Relaxed point defects in TmBiTe3 (P21/m)

Each is one defect in a periodic cell, named by the atoms that it adds and removes. Nearby atoms may have rearranged, and its site needn't be the most stable one. Unless it was free, the lattice is the bulk crystal's, which may come from another functional.

One Te vacancy (Bi12Te35Tm12), relaxed in r2SCAN+D4:
59
Lattice="-5.055 0 -10.6062 -10.1099 -12.9714 -21.2123 -5.1336 0 21.2468" pbc="T T T"
Te -13.171 -11.868 -24.907
Te -11.975 -9.729 -21.291
Te -15.921 -11.901 -21.146
Tm -9.697 -9.729 -19.492
Bi -13.262 -11.894 -19.011
Te -10.648 -11.853 -17.605
Te -10.648 -7.604 -17.605
Te -14.655 -9.729 -17.498
Te -15.735 -11.901 -14.286
Te -8.116 -7.589 -14.3
Te -12.148 -9.729 -14.189
Bi -9.567 -9.729 -12.801
Bi -9.51 -5.398 -12.796
Tm -13.253 -11.939 -12.444
Tm -13.253 -7.518 -12.444
Te -14.489 -9.729 -10.644
Te -6.847 -5.412 -10.642
Te -18.469 -11.848 -10.513
Te -10.866 -7.556 -10.54
Tm -12.092 -9.729 -8.721
Tm -4.435 -5.416 -8.722
Tm -4.435 -1.07 -8.722
Bi -8.207 -7.563 -8.405
Bi -8.198 -3.243 -8.42
Bi -15.86 -11.564 -8.326
Te -13.274 -11.853 -6.979
Te -13.274 -7.604 -6.979
Te -5.617 -3.243 -6.994
Te -9.618 -5.404 -6.904
Te -10.68 -7.556 -3.68
Te -3.048 -3.243 -3.706
Te -14.683 -9.729 -3.598
Te -7.032 -5.399 -3.611
Te -7.032 -1.087 -3.611
Bi -12.093 -9.729 -2.187
Bi -4.455 -1.087 -2.189
Bi -12.069 -5.399 -2.14
Tm -15.803 -11.912 -1.847
Tm -15.803 -7.546 -1.847
Tm -8.196 -3.243 -1.827
Te -9.454 -5.387 -0.018
Te -1.792 -1.073 -0.036
Te -13.414 -7.61 0.093
Te -5.8 -3.243 0.071
Tm -7.082 -5.406 1.877
Tm -7.082 -1.079 1.877
Bi -10.805 -7.893 2.28
Bi -10.79 -3.243 2.251
Te -8.194 -3.243 3.649
Te -12.152 -5.526 3.707
Te -4.563 -1.082 3.702
Te -5.631 -3.243 6.935
Te -9.598 -5.396 7.029
Te -9.598 -1.089 7.029
Bi -7.014 -1.086 8.467
Tm -10.755 -3.243 8.79
Te -4.399 -1.099 10.589
Te -8.36 -3.243 10.692
Te -7.097 -0.959 14.313
